Relaxed point defects in Cu2HgSnTe2Se2 (C2)

Each is one defect in a periodic cell, named by the atoms that it adds and removes. Nearby atoms may have rearranged, and its site needn't be the most stable one. Unless it was free, the lattice is the bulk crystal's, which may come from another functional.

Hg in place of one Te atom (Cu12Hg7Se12Sn6Te11, charge -2), relaxed in r2SCAN+rVV10:
48
Lattice="-3.9353 9.0456 -5.3978 3.9353 9.0456 5.3978 5.3852 0 -10.7606" pbc="T T T"
Se 2.246 10.608 -14.077
Cu 2.772 6.026 -12.3
Cu 3.086 11.834 -12.269
Te 0.95 7.651 -11.489
Hg 5.282 3.041 -10.773
Hg 5.365 8.988 -10.755
Hg 5.403 14.99 -10.655
Te 3.103 4.646 -10.168
Te 3.118 10.575 -10.116
Cu 1.214 9.016 -9.324
Se 6.087 7.506 -8.721
Se -0.545 10.543 -8.735
Se 6.336 13.477 -8.653
Sn 4.069 12.275 -8.074
Sn 4.065 5.962 -7.796
Se 1.821 7.456 -7.615
Se 1.827 13.476 -7.34
Cu 6.688 8.923 -6.887
Cu -0.015 11.96 -6.903
Cu 0.075 5.988 -6.834
Te -1.752 7.57 -5.975
Te 4.918 10.578 -6.004
Hg 3.16 3.276 -5.603
Hg 5.564 4.639 -5.596
Hg 2.64 8.991 -5.642
Hg 2.75 15.091 -5.308
Te 0.568 4.505 -4.809
Te 6.953 7.354 -4.845
Te 0.478 10.607 -4.793
Cu -1.384 9.089 -3.941
Cu 5.291 12.011 -3.923
Cu 5.24 6.149 -3.407
Se 3.391 7.597 -3.318
Se 3.527 13.532 -3.253
Sn 7.876 9.235 -2.848
Sn 1.34 0.126 -2.692
Sn 1.275 6.203 -2.726
Sn 1.337 12.251 -2.701
Se -0.862 7.568 -2.155
Se 5.788 10.605 -2.066
Se -0.852 13.592 -2.111
Cu 4.09 9.029 -1.497
Te 2.185 4.592 -0.628
Te 2.203 10.577 -0.634
Te 4.387 7.571 0.609
Cu 2.502 6.025 1.488
Cu 2.724 11.946 1.467
Se 3.111 10.46 3.316

Hg in place of one Te atom (Cu12Hg7Se12Sn6Te11, charge -4), relaxed in r2SCAN+rVV10:
48
Lattice="-3.9353 9.0456 -5.3978 3.9353 9.0456 5.3978 5.3852 0 -10.7606" pbc="T T T"
Se 2.39 10.5 -14.103
Cu 2.78 5.998 -12.284
Cu 2.81 11.7 -12.159
Te 0.979 7.685 -11.553
Hg 5.258 14.944 -10.853
Te 3.317 4.621 -10.2
Te 3.075 10.526 -9.998
Cu 1.176 8.919 -9.305
Se 6.097 7.724 -8.941
Se -0.504 10.514 -8.671
Se 6.32 13.552 -8.715
Sn 4.09 12.319 -8.075
Sn 4.196 6.16 -7.935
Se 1.889 7.483 -7.542
Se 1.864 13.495 -7.298
Cu 6.669 8.936 -6.967
Cu 0.159 5.924 -6.814
Cu 0.109 11.873 -6.798
Te -1.754 7.455 -6.022
Te 4.978 10.615 -6.015
Hg 5.438 4.783 -5.751
Hg 2.623 9.117 -5.593
Hg 3.233 3.237 -5.534
Hg 2.865 15.083 -5.187
Te 6.786 7.318 -4.918
Te 0.634 4.484 -4.75
Te 0.534 10.642 -4.622
Cu -1.279 8.937 -4.004
Cu 5.577 11.91 -3.902
Cu 5.165 6.079 -3.431
Se 3.427 7.661 -3.268
Se 3.903 13.536 -3.318
Sn 7.88 9.261 -2.98
Sn 1.331 12.811 -2.773
Sn 1.343 0.118 -2.679
Sn 1.337 6.222 -2.714
Se -0.827 7.53 -2.135
Se -1.411 13.592 -2.033
Se 5.843 10.605 -1.935
Cu 4.046 9.081 -1.413
Te 2.221 10.823 -0.767
Te 2.331 4.612 -0.655
Hg 0.016 9.313 -0.261
Hg 0.127 3.019 0.041
Te 4.403 7.525 0.644
Cu 2.391 6.051 1.49
Cu 2.69 11.962 1.482
Se 3.14 10.483 3.344

Hg in place of one Te atom (Cu12Hg7Se12Sn6Te11, charge +1, atomic moments summing to 0.8 μB), relaxed in r2SCAN+rVV10:
48
Lattice="-3.9353 9.0456 -5.3978 3.9353 9.0456 5.3978 5.3852 0 -10.7606" pbc="T T T"
Se 2.181 10.559 -14.12
Cu 3.028 11.865 -12.355
Cu 2.829 6.071 -12.31
Te 0.996 7.607 -11.407
Hg 5.306 3.095 -10.813
Hg 5.382 8.982 -10.747
Te 3.16 4.699 -10.153
Te 3.154 10.621 -10.171
Cu 1.32 9.021 -9.309
Se 6.19 7.531 -8.676
Se 6.272 13.567 -8.667
Se -0.412 10.525 -8.616
Sn 3.997 0.126 -8.112
Sn 4.107 12.251 -8.09
Sn 4.134 6.062 -7.86
Se 1.929 7.518 -7.559
Se 1.929 13.536 -7.453
Cu 0.132 6.077 -6.892
Cu 6.746 9.069 -6.95
Cu 0.123 12.05 -6.853
Te -1.708 7.618 -5.99
Te 4.934 10.626 -6.003
Hg 5.136 4.372 -5.635
Hg 2.672 9.038 -5.519
Hg 2.691 2.905 -5.31
Hg 2.743 15.043 -5.321
Te 7.073 7.568 -4.869
Te 0.544 4.623 -4.833
Te 0.482 10.631 -4.775
Cu -1.376 9.099 -3.929
Cu 5.324 12.102 -3.947
Cu 5.371 6.156 -3.619
Se 3.49 7.572 -3.341
Se 3.521 13.558 -3.236
Sn 1.337 0.153 -2.693
Sn 1.361 6.223 -2.687
Sn 1.349 12.237 -2.681
Se -0.791 7.574 -2.168
Se 5.855 10.614 -2.13
Se -0.843 13.6 -2.144
Cu 4.112 9.049 -1.536
Te 2.239 4.596 -0.614
Te 2.24 10.573 -0.627
Hg 0.029 15.036 0
Te 4.441 7.61 0.568
Cu 2.647 12.045 1.417
Cu 2.587 6.067 1.451
Se 3.153 10.575 3.255

Hg in place of one Sn atom (Cu12Hg7Se12Sn5Te12, charge -2), loosely relaxed in r2SCAN+rVV10:
48
Lattice="-3.9353 9.0456 -5.3978 3.9353 9.0456 5.3978 5.3852 0 -10.7606" pbc="T T T"
Se 2.361 10.537 -13.988
Cu 2.807 5.984 -12.227
Cu 2.843 12.059 -12.23
Te 1.028 7.59 -11.359
Hg 5.323 8.987 -10.757
Hg 5.317 15.111 -10.73
Hg 5.424 2.856 -10.624
Te 3.199 4.533 -10.163
Te 3.135 10.621 -10.134
Cu 1.324 9.006 -9.278
Se 6.18 7.511 -8.658
Se -0.436 10.548 -8.67
Se 6.205 13.564 -8.656
Hg 4.042 0.17 -8.067
Sn 4.04 6.157 -8.07
Sn 4.039 12.251 -8.072
Se 1.899 7.51 -7.482
Se 1.874 13.563 -7.483
Cu 0.115 5.994 -6.863
Cu 6.747 9.004 -6.857
Cu 0.109 12.038 -6.864
Te 4.886 4.532 -5.977
Te -1.698 7.597 -5.998
Te 4.945 10.623 -6.001
Hg 2.658 2.863 -5.523
Hg 2.752 8.989 -5.384
Hg 2.763 15.105 -5.409
Te 0.491 4.568 -4.771
Te 7.051 7.593 -4.775
Te 0.526 10.595 -4.793
Cu 5.273 5.985 -3.91
Cu -1.321 9.027 -3.909
Cu 5.259 12.054 -3.902
Se 3.508 7.506 -3.251
Se 3.48 13.566 -3.271
Sn 1.346 0.173 -2.691
Sn 1.347 6.189 -2.69
Sn 1.348 12.227 -2.69
Se -0.815 7.505 -2.129
Se 5.72 10.53 -2.146
Se -0.778 13.573 -2.109
Cu 4.01 9.025 -1.468
Te 2.202 4.568 -0.608
Te 2.164 10.594 -0.586
Te 4.394 7.596 0.619
Cu 2.578 5.997 1.482
Cu 2.584 12.038 1.484
Se 3.126 10.545 3.288

Sn in place of one Se atom (Cu12Hg6Se11Sn7Te12, charge -2), loosely relaxed in r2SCAN+rVV10:
48
Lattice="-3.9353 9.0456 -5.3978 3.9353 9.0456 5.3978 5.3852 0 -10.7606" pbc="T T T"
Sn 2.638 10.517 -13.871
Cu 2.772 6.061 -12.274
Cu 2.84 12.303 -12.139
Te 0.87 7.558 -11.419
Hg 5.29 8.989 -10.75
Hg 5.412 15.145 -10.634
Hg 5.308 2.718 -10.468
Te 3.137 4.596 -10.216
Te 3.111 10.686 -10.22
Cu 1.325 9.03 -9.381
Se 6.172 7.487 -8.677
Se -0.447 10.531 -8.686
Se 6.184 13.548 -8.618
Sn 4.09 0.311 -8.109
Sn 4.019 6.146 -8.104
Sn 4.029 12.183 -8.04
Se 1.892 7.548 -7.561
Se 1.859 13.534 -7.491
Cu 0.162 5.983 -6.951
Cu 6.79 8.96 -6.893
Cu 0.094 12.021 -6.887
Te -1.649 7.559 -6.083
Te 5.011 10.579 -5.972
Te 4.836 4.638 -5.9
Hg 2.665 2.885 -5.478
Hg 2.804 8.951 -5.436
Hg 2.648 15.018 -5.373
Te 0.489 4.591 -4.814
Te 0.594 10.575 -4.838
Te 7.071 7.606 -4.731
Cu -1.129 8.868 -4.002
Cu 5.303 12.041 -3.887
Cu 5.263 6.056 -3.809
Se 3.476 13.501 -3.29
Se 3.459 7.535 -3.241
Sn 1.314 0.184 -2.702
Sn 1.313 12.214 -2.691
Sn 1.389 6.09 -2.634
Se -0.745 7.462 -2.144
Se 5.71 10.481 -2.119
Se -0.731 13.689 -2.064
Cu 3.936 9.01 -1.437
Te 2.169 4.474 -0.584
Te 2.137 10.617 -0.568
Te 4.356 7.584 0.621
Cu 2.554 5.962 1.442
Cu 2.591 12.079 1.48
Se 3.105 10.549 3.243

Sn in place of one Se atom (Cu12Hg6Se11Sn7Te12, charge -1, atomic moments summing to 0.6 μB), relaxed in r2SCAN+rVV10:
48
Lattice="-3.9353 9.0456 -5.3978 3.9353 9.0456 5.3978 5.3852 0 -10.7606" pbc="T T T"
Sn 2.659 10.57 -13.869
Cu 2.759 6.054 -12.255
Cu 2.97 12.312 -12.039
Te 0.866 7.557 -11.409
Hg 5.333 8.993 -10.726
Hg 5.385 15.131 -10.623
Hg 5.339 2.652 -10.542
Te 3.181 4.566 -10.222
Te 3.138 10.645 -10.138
Cu 1.29 9.016 -9.363
Se -0.454 10.539 -8.667
Se 6.151 7.492 -8.642
Se 6.185 13.551 -8.618
Sn 4.095 0.278 -8.114
Sn 3.999 6.141 -8.117
Sn 4.025 12.225 -8.02
Se 1.866 7.526 -7.555
Se 1.851 13.55 -7.501
Cu 0.119 5.993 -6.907
Cu 6.749 8.99 -6.871
Cu 0.069 12.057 -6.888
Te 4.827 4.562 -5.975
Te -1.697 7.59 -6.038
Te 4.959 10.599 -5.963
Hg 2.629 2.859 -5.451
Hg 2.784 8.919 -5.446
Hg 2.641 15.018 -5.366
Te 0.469 4.58 -4.804
Te 0.606 10.624 -4.847
Te 7.056 7.601 -4.742
Cu -1.016 8.886 -3.98
Cu 5.263 5.992 -3.895
Cu 5.305 12.057 -3.888
Se 3.486 7.504 -3.274
Se 3.496 13.527 -3.274
Sn 1.302 0.184 -2.711
Sn 1.379 6.122 -2.672
Sn 1.345 12.226 -2.679
Se -0.762 7.474 -2.111
Se 5.741 10.482 -2.136
Se -0.711 13.713 -2.106
Cu 3.974 9.005 -1.479
Te 2.143 4.512 -0.61
Te 2.165 10.595 -0.587
Te 4.354 7.59 0.606
Cu 2.527 5.994 1.417
Cu 2.566 12.062 1.465
Se 3.077 10.541 3.232

Sn in place of one Te atom (Cu12Hg6Se12Sn7Te11, charge -2), relaxed in r2SCAN+rVV10:
48
Lattice="-3.9353 9.0456 -5.3978 3.9353 9.0456 5.3978 5.3852 0 -10.7606" pbc="T T T"
Se 2.257 10.443 -14.134
Se 3.733 13.615 -12.659
Cu 2.805 5.959 -12.271
Cu 2.436 11.704 -12.157
Te 0.991 7.566 -11.389
Hg 5.312 14.918 -10.853
Te 3.25 4.586 -10.152
Te 3.082 10.505 -10.049
Cu 1.205 8.938 -9.227
Se 6.072 7.719 -8.823
Se -0.482 10.547 -8.682
Se 6.291 13.521 -8.704
Sn 4.032 0.13 -8.079
Sn 4.081 12.256 -8.099
Sn 4.122 6.196 -7.993
Se 1.895 7.48 -7.483
Se 1.917 13.543 -7.397
Cu 6.723 9.029 -6.928
Cu 0.155 5.907 -6.816
Cu 0.137 11.961 -6.826
Te -1.727 7.465 -6.017
Te 4.93 10.616 -6.018
Hg 3.276 2.926 -5.829
Sn 5.211 4.828 -5.773
Hg 2.607 9.101 -5.46
Hg 2.736 14.988 -5.192
Te 0.768 4.428 -4.83
Te 7.103 7.641 -4.773
Te 0.473 10.675 -4.643
Cu -1.309 8.947 -3.968
Cu 5.44 11.926 -3.888
Cu 5.348 6.15 -3.645
Se 3.469 7.581 -3.277
Se 3.73 13.474 -3.263
Sn 1.379 0.117 -2.694
Sn 1.385 6.139 -2.742
Sn 1.209 12.731 -2.659
Se -0.79 7.464 -2.163
Se 5.754 10.39 -2.088
Cu 3.917 8.953 -1.361
Te 2.21 10.766 -0.735
Te 2.291 4.59 -0.597
Hg 0.02 9.207 -0.254
Hg 0.045 3.003 -0.06
Te 4.344 7.478 0.705
Cu 2.741 12.028 1.416
Cu 2.331 6.013 1.557
Se 3.166 10.518 3.259

Sn in place of one Cu atom (Cu11Hg6Se12Sn7Te12, charge +3), loosely relaxed in r2SCAN+rVV10:
48
Lattice="-3.9353 9.0456 -5.3978 3.9353 9.0456 5.3978 5.3852 0 -10.7606" pbc="T T T"
Se 2.12 10.671 -14.031
Cu 2.743 5.996 -12.265
Cu 2.839 12.064 -12.218
Te 0.979 7.586 -11.363
Hg 5.22 14.891 -10.625
Hg 5.425 9.157 -10.537
Te 3.126 4.585 -10.169
Te 3.126 10.618 -10.148
Cu 1.329 9.018 -9.298
Se -0.407 10.544 -8.665
Se 6.199 7.499 -8.615
Se 6.209 13.498 -8.621
Sn 4.044 6.167 -8.084
Sn 4.024 12.208 -8.045
Se 1.885 7.509 -7.536
Se 1.887 13.547 -7.473
Cu 0.083 12.067 -6.911
Cu 0.213 5.956 -6.848
Cu 6.698 9.007 -6.839
Te -1.812 7.434 -6.184
Te 4.906 4.556 -5.99
Te 4.923 10.615 -5.962
Hg 2.895 8.79 -5.47
Hg 2.694 2.977 -5.378
Hg 2.698 15.029 -5.382
Te 0.728 10.688 -4.851
Te 0.443 4.533 -4.763
Te 7.049 7.572 -4.771
Cu 5.272 5.946 -3.886
Sn -1.34 9.049 -3.946
Cu 5.246 12.055 -3.894
Se 3.499 13.57 -3.253
Se 3.545 7.494 -3.246
Sn 1.324 0.255 -2.799
Sn 1.429 6.127 -2.727
Sn 7.875 9.134 -2.637
Sn 1.366 12.29 -2.561
Se 5.815 10.574 -2.11
Se -0.827 13.573 -2.129
Se -0.763 7.452 -1.954
Cu 4.112 9.011 -1.498
Te 2.246 4.593 -0.566
Te 2.278 10.56 -0.604
Hg -0.051 3.107 -0.204
Te 4.412 7.584 0.591
Cu 2.6 6.041 1.498
Cu 2.575 11.978 1.494
Se 3.084 10.501 3.291

Sn in place of one Cu atom (Cu11Hg6Se12Sn7Te12, charge +1), relaxed in r2SCAN+rVV10:
48
Lattice="-3.9353 9.0456 -5.3978 3.9353 9.0456 5.3978 5.3852 0 -10.7606" pbc="T T T"
Cu 2.67 5.897 -12.277
Cu 2.776 12.108 -12.191
Te 1.032 7.656 -11.473
Hg 5.397 8.943 -10.706
Te 3.16 10.559 -10.211
Te 3.016 4.566 -10.148
Cu 1.342 8.998 -9.318
Se 5.619 2.054 -8.689
Se -0.404 10.53 -8.73
Se 6.199 13.519 -8.712
Se 6.223 7.481 -8.611
Sn 3.905 0.248 -8.071
Sn 4.06 6.144 -8.111
Sn 4.071 12.172 -8.127
Se 1.92 7.511 -7.541
Se 1.955 13.522 -7.499
Cu 0.187 6.003 -6.859
Cu 0.218 11.965 -6.938
Cu 6.735 8.995 -6.833
Te -1.644 7.636 -5.988
Te 4.936 10.601 -5.99
Te 4.894 4.653 -5.911
Hg 2.717 2.971 -5.474
Hg 2.84 8.837 -5.427
Hg 2.759 15.083 -5.446
Te 0.476 4.528 -4.8
Te 7.137 7.588 -4.755
Te 0.653 10.58 -4.828
Cu 5.169 12.008 -3.868
Cu 5.333 6.024 -3.83
Sn -1.572 9.212 -3.378
Se 3.479 13.611 -3.267
Se 3.563 7.514 -3.218
Sn 1.383 0.188 -2.715
Sn 1.553 5.999 -2.713
Sn 1.365 12.242 -2.691
Se 5.666 10.517 -2.076
Se -0.8 13.537 -2.095
Se -0.57 7.034 -1.769
Cu 3.977 8.968 -1.376
Te 2.377 4.465 -0.557
Te 2.17 10.588 -0.611
Hg -0.111 3.259 -0.41
Hg 0.049 15.075 -0.026
Te 4.43 7.535 0.663
Cu 2.583 5.967 1.508
Cu 2.578 12.008 1.454
Se 3.105 10.484 3.213

Sn in place of one Cu atom (Cu11Hg6Se12Sn7Te12, charge +2, atomic moments summing to 0.7 μB), relaxed in r2SCAN+rVV10:
48
Lattice="-3.9353 9.0456 -5.3978 3.9353 9.0456 5.3978 5.3852 0 -10.7606" pbc="T T T"
Se 1.928 10.846 -14.014
Cu 2.716 5.968 -12.261
Cu 2.799 12.099 -12.18
Te 0.991 7.614 -11.389
Hg 5.317 14.97 -10.701
Hg 5.413 9.09 -10.577
Te 3.079 4.582 -10.151
Te 3.139 10.608 -10.155
Cu 1.338 9.014 -9.297
Se -0.411 10.534 -8.7
Se 6.201 13.52 -8.652
Se 6.22 7.484 -8.611
Sn 4.058 6.159 -8.088
Sn 4.041 12.208 -8.061
Sn 3.917 0.151 -8.031
Se 1.913 7.513 -7.534
Se 1.915 13.563 -7.49
Cu 0.138 12.04 -6.951
Cu 0.252 5.934 -6.897
Cu 6.738 8.999 -6.846
Te -1.73 7.453 -6.216
Te 4.948 10.599 -5.978
Te 4.886 4.605 -5.942
Hg 2.689 2.982 -5.401
Hg 2.873 8.815 -5.436
Hg 2.714 15.051 -5.381
Te 0.72 10.666 -4.871
Te 0.45 4.551 -4.777
Te 7.098 7.592 -4.761
Cu 5.301 6.005 -3.868
Cu 5.24 12.017 -3.884
Sn -1.437 9.06 -3.803
Se 3.497 13.547 -3.279
Se 3.536 7.502 -3.227
Sn 1.338 0.22 -2.794
Sn 1.461 6.075 -2.697
Sn 1.353 12.26 -2.619
Se 5.751 10.553 -2.08
Se -0.828 13.553 -2.12
Se -0.677 7.291 -1.827
Cu 4.04 9.01 -1.46
Te 2.289 4.515 -0.559
Te 2.232 10.588 -0.595
Hg -0.092 3.142 -0.237
Te 4.402 7.565 0.593
Cu 2.596 5.999 1.49
Cu 2.577 12.01 1.482
Se 3.101 10.505 3.254

Sn in place of one Hg atom (Cu12Hg5Se12Sn7Te12, charge +2), relaxed in r2SCAN+rVV10:
48
Lattice="-3.9353 9.0456 -5.3978 3.9353 9.0456 5.3978 5.3852 0 -10.7606" pbc="T T T"
Se 2.247 10.559 -14.047
Cu 2.795 5.996 -12.251
Cu 2.86 12.052 -12.247
Te 0.985 7.581 -11.362
Te 3.195 4.568 -10.156
Te 3.16 10.591 -10.174
Cu 1.348 9.016 -9.286
Se 6.24 7.545 -8.654
Se -0.415 10.532 -8.662
Se 6.165 13.546 -8.637
Sn 3.98 0.097 -8.067
Sn 4.015 12.208 -8.077
Sn 4.097 6.239 -8.011
Se 1.886 7.496 -7.518
Se 1.862 13.549 -7.507
Cu 0.123 5.997 -6.854
Cu 0.115 12.024 -6.855
Cu 6.763 9.037 -6.843
Te 4.931 4.545 -5.976
Te -1.701 7.569 -5.976
Te 4.912 10.595 -5.994
Hg 2.697 2.958 -5.382
Hg 2.699 8.979 -5.384
Hg 2.697 14.989 -5.383
Te 0.467 4.549 -4.783
Te 7.095 7.563 -4.786
Te 0.485 10.595 -4.769
Cu 5.268 5.993 -3.904
Cu -1.364 9.037 -3.913
Cu 5.276 12.021 -3.901
Se 3.534 13.556 -3.256
Se 3.508 7.497 -3.248
Sn 1.301 6.238 -2.755
Sn 1.417 0.101 -2.7
Sn 1.385 12.21 -2.686
Se -0.843 7.538 -2.109
Se 5.811 10.526 -2.1
Se -0.764 13.547 -2.129
Cu 4.047 9.011 -1.476
Te 2.194 4.572 -0.604
Te 2.236 10.588 -0.59
Sn 0.007 2.906 -0.004
Hg 0.006 9.016 -0.004
Hg 0.007 15.017 -0.002
Te 4.411 7.581 0.6
Cu 2.597 6 1.491
Cu 2.54 12.052 1.479
Se 3.15 10.559 3.28

Hg in place of one Cu atom (Cu31Hg17Se32Sn16Te32, charge +1), relaxed in r2SCAN+rVV10:
128
Lattice="-15.9485 0 5.3452 -10.5633 -12.0609 -5.4154 10.5633 -12.0609 5.4154" pbc="T T T"
Hg -8.053 -12.079 -3.96
Se -9.965 -10.366 -3.259
Sn -11.963 -11.923 -2.69
Sn -5.257 -8.855 -2.646
Se -14.097 -10.585 -2.132
Se -7.433 -7.542 -2.127
Se -7.361 -13.707 -1.943
Cu -9.248 -15.145 -1.485
Cu -15.841 -12.117 -1.514
Cu -9.191 -9.007 -1.433
Te -4.382 -16.569 -0.603
Te -11.029 -13.529 -0.621
Te -17.633 -10.499 -0.645
Te -4.365 -10.522 -0.608
Te -11.061 -7.474 -0.604
Te -4.389 -4.486 -0.612
Hg -19.795 -12.194 -0.098
Hg -6.654 -18.115 -0.04
Hg -13.274 -15.117 -0.049
Hg -13.292 -9.074 -0.042
Hg -0.018 -9.07 -0.009
Hg -6.635 -6.044 -0.01
Hg -0.122 -3.132 0.033
Hg -6.62 -12.01 0.09
Te -21.905 -10.399 0.486
Te -2.271 -19.554 0.635
Te -8.872 -16.552 0.614
Te -15.488 -13.539 0.582
Te -2.238 -13.536 0.625
Te -8.882 -10.497 0.619
Te -15.504 -7.494 0.583
Te -2.235 -7.497 0.62
Te -8.869 -4.488 0.593
Te -2.263 -1.458 0.617
Cu -4.094 -21.14 1.504
Cu -10.708 -18.118 1.469
Cu 2.568 -18.1 1.5
Cu -17.301 -15.135 1.454
Cu -4.061 -15.122 1.492
Cu -10.709 -12.091 1.487
Cu 2.555 -12.095 1.512
Cu -17.326 -9.072 1.467
Cu -4.059 -9.083 1.498
Cu -10.686 -6.06 1.492
Cu 2.555 -6.085 1.512
Cu -4.078 -3.056 1.496
Se -12.462 -4.547 2.044
Se -5.842 -19.601 2.093
Se -12.451 -16.586 2.076
Se 0.799 -16.594 2.103
Se -19.054 -13.6 2.075
Se -5.817 -13.6 2.11
Se -12.464 -10.561 2.073
Se 0.798 -10.565 2.107
Se -5.822 -7.557 2.088
Se -19.078 -7.537 2.063
Se 0.794 -4.556 2.121
Se -5.834 -1.521 2.087
Sn -14.584 -17.935 2.643
Sn -21.173 -14.977 2.642
Sn -7.965 -20.96 2.675
Sn -1.335 -17.935 2.696
Sn -7.969 -14.927 2.683
Sn 5.291 -14.93 2.715
Sn -14.59 -11.917 2.66
Sn -1.334 -11.911 2.698
Sn -7.963 -8.882 2.691
Sn -14.591 -5.887 2.659
Sn -1.347 -5.897 2.709
Sn -7.946 -2.889 2.669
Se -10.106 -19.609 3.24
Se -16.744 -16.63 3.241
Se -16.739 -10.582 3.235
Se -16.756 -4.564 3.214
Se -10.105 -1.553 3.227
Se -3.493 -16.619 3.274
Se -10.12 -13.594 3.254
Se 3.135 -13.603 3.283
Se -3.489 -10.587 3.275
Se -10.129 -7.574 3.257
Se 3.134 -7.576 3.292
Se -3.493 -4.556 3.272
Cu -11.902 -21.09 3.802
Cu -11.808 -3.118 3.846
Cu -18.507 -18.141 3.861
Cu -5.26 -18.125 3.895
Cu -11.886 -15.099 3.877
Cu 1.378 -15.117 3.905
Cu -18.483 -12.105 3.867
Cu -5.258 -12.089 3.891
Cu -11.89 -9.089 3.881
Cu 1.372 -9.091 3.911
Cu -18.51 -6.065 3.866
Cu -5.252 -6.078 3.894
Te -13.793 -1.638 4.543
Te -13.705 -19.54 4.741
Te -13.715 -7.503 4.748
Te -7.086 -16.548 4.765
Te -13.715 -13.528 4.753
Te -0.455 -13.54 4.776
Te -7.088 -10.516 4.761
Te 6.154 -10.503 4.808
Te -0.448 -7.505 4.79
Te -7.081 -4.498 4.766
Hg -16.007 -21.032 5.181
Hg -9.333 -18.11 5.347
Hg -15.961 -15.098 5.321
Hg -9.337 -12.076 5.345
Hg -2.702 -9.057 5.347
Hg -9.331 -6.062 5.337
Hg -2.713 -15.088 5.351
Hg 3.917 -12.094 5.372
Te -11.549 -16.535 5.973
Te -4.948 -13.537 5.973
Te -11.563 -10.518 5.982
Te 1.699 -10.516 6.013
Te -4.929 -7.51 5.998
Te -11.562 -4.502 5.981
Cu -6.773 -15.111 6.866
Cu -0.122 -12.101 6.869
Cu -6.773 -9.076 6.864
Se -8.53 -13.582 7.464
Se -1.878 -10.568 7.474
Se -8.526 -7.545 7.467
Sn -4.046 -11.881 8.004
Sn -10.658 -8.895 8.05
Se -6.22 -10.607 8.631
Cu -7.999 -12.1 9.271

Cu in place of one Hg atom (Cu33Hg15Se32Sn16Te32, charge -1), relaxed in r2SCAN+rVV10:
128
Lattice="-15.9485 0 5.3452 -10.5633 -12.0609 -5.4154 10.5633 -12.0609 5.4154" pbc="T T T"
Cu -8.062 -12.039 -3.905
Se -9.822 -10.451 -3.477
Sn -11.862 -11.864 -2.761
Sn -5.271 -14.925 -2.685
Se -14.042 -10.571 -2.179
Se -7.44 -7.575 -2.15
Se -7.44 -13.579 -2.149
Cu -9.224 -9.109 -1.58
Cu -9.197 -15.091 -1.502
Cu -15.804 -12.077 -1.536
Te -11.027 -13.504 -0.652
Te -17.648 -10.508 -0.661
Te -11.015 -7.494 -0.651
Te -4.367 -16.575 -0.612
Te -4.4 -10.509 -0.609
Te -4.405 -4.473 -0.612
Hg -19.898 -12.076 -0.059
Hg -13.253 -9.076 -0.08
Hg -6.648 -6.073 -0.054
Hg -6.642 -18.114 -0.021
Hg -13.253 -15.108 -0.034
Hg -6.645 -12.105 -0.033
Te -2.014 -19.696 0.539
Te -8.874 -16.541 0.595
Te -15.48 -13.515 0.567
Te -2.229 -13.527 0.611
Te -22.128 -10.509 0.567
Te -8.862 -10.499 0.565
Te -15.477 -7.494 0.57
Te -2.234 -7.49 0.611
Te -8.86 -4.474 0.588
Te -2.23 -1.444 0.603
Cu -3.96 -21.09 1.439
Cu -17.317 -9.062 1.439
Cu 2.525 -18.157 1.451
Cu -10.703 -18.131 1.485
Cu -17.307 -15.091 1.451
Cu -4.061 -15.117 1.477
Cu -10.68 -12.075 1.457
Cu 2.565 -12.079 1.5
Cu -4.069 -9.064 1.492
Cu -10.698 -6.049 1.453
Cu 2.571 -6.042 1.501
Cu -4.051 -3.023 1.484
Se -5.78 -19.626 2.07
Se -12.473 -16.616 2.091
Se 0.794 -16.601 2.114
Se -19.081 -13.579 2.062
Se -5.819 -13.583 2.101
Se -12.454 -10.559 2.071
Se 0.799 -10.558 2.114
Se -19.083 -7.541 2.056
Se -5.833 -7.541 2.098
Se -12.459 -4.523 2.075
Se 0.799 -4.526 2.11
Se -5.828 -1.509 2.085
Sn -1.332 -18 2.618
Sn -21.222 -8.892 2.635
Sn -7.96 -20.925 2.674
Sn -14.593 -17.993 2.724
Sn -7.963 -14.929 2.676
Sn -14.588 -11.908 2.657
Sn -1.339 -11.907 2.693
Sn -7.964 -8.905 2.678
Sn 5.295 -8.892 2.717
Sn -14.593 -5.876 2.655
Sn -1.335 -5.875 2.696
Sn -7.964 -2.859 2.675
Se -16.741 -16.616 3.22
Se -3.465 -16.632 3.247
Se -10.127 -13.598 3.238
Se -16.747 -10.575 3.223
Se -10.118 -7.557 3.235
Se -16.747 -4.542 3.226
Se -10.159 -19.643 3.264
Se 3.13 -13.598 3.275
Se -3.492 -10.574 3.269
Se 3.136 -7.558 3.281
Se -3.49 -4.54 3.264
Se -10.122 -1.526 3.252
Cu -11.98 -21.095 3.919
Cu -18.471 -18.162 3.902
Cu -5.242 -18.131 3.87
Cu -11.889 -15.118 3.881
Cu 1.351 -15.096 3.907
Cu -18.516 -12.082 3.861
Cu -5.27 -12.077 3.902
Cu -11.882 -9.068 3.87
Cu 1.368 -9.065 3.917
Cu -5.254 -6.054 3.902
Cu -18.52 -6.045 3.859
Cu -11.902 -3.023 3.876
Te -13.722 -13.529 4.749
Te -13.922 -19.687 4.805
Te -7.074 -16.546 4.766
Te -0.472 -13.515 4.792
Te -7.086 -10.501 4.799
Te 6.172 -10.518 4.794
Te -13.717 -7.494 4.751
Te -0.474 -7.499 4.788
Te -7.094 -4.479 4.772
Te -13.723 -1.444 4.753
Cu -15.947 -21.217 5.344
Hg -9.336 -18.113 5.331
Hg -15.964 -15.134 5.329
Hg -2.726 -15.107 5.348
Hg -9.333 -12.102 5.347
Hg -15.963 -9.075 5.329
Hg -15.962 -3.026 5.326
Hg 3.91 -12.074 5.369
Hg -2.726 -9.079 5.395
Hg -9.34 -6.072 5.362
Te -11.578 -16.562 5.976
Te -4.918 -13.493 6.014
Te -11.551 -10.506 5.971
Te 1.691 -10.5 6.022
Te -4.938 -7.488 6.008
Te -11.549 -4.465 5.974
Cu -6.747 -15.083 6.858
Cu -0.151 -12.072 6.899
Cu -6.73 -9.101 6.94
Se -8.502 -13.559 7.489
Se -1.91 -10.553 7.519
Se -8.511 -7.555 7.482
Sn -10.652 -14.92 8.041
Sn -4.078 -11.85 8.12
Se -6.128 -10.444 8.833
Cu -7.882 -12.037 9.264
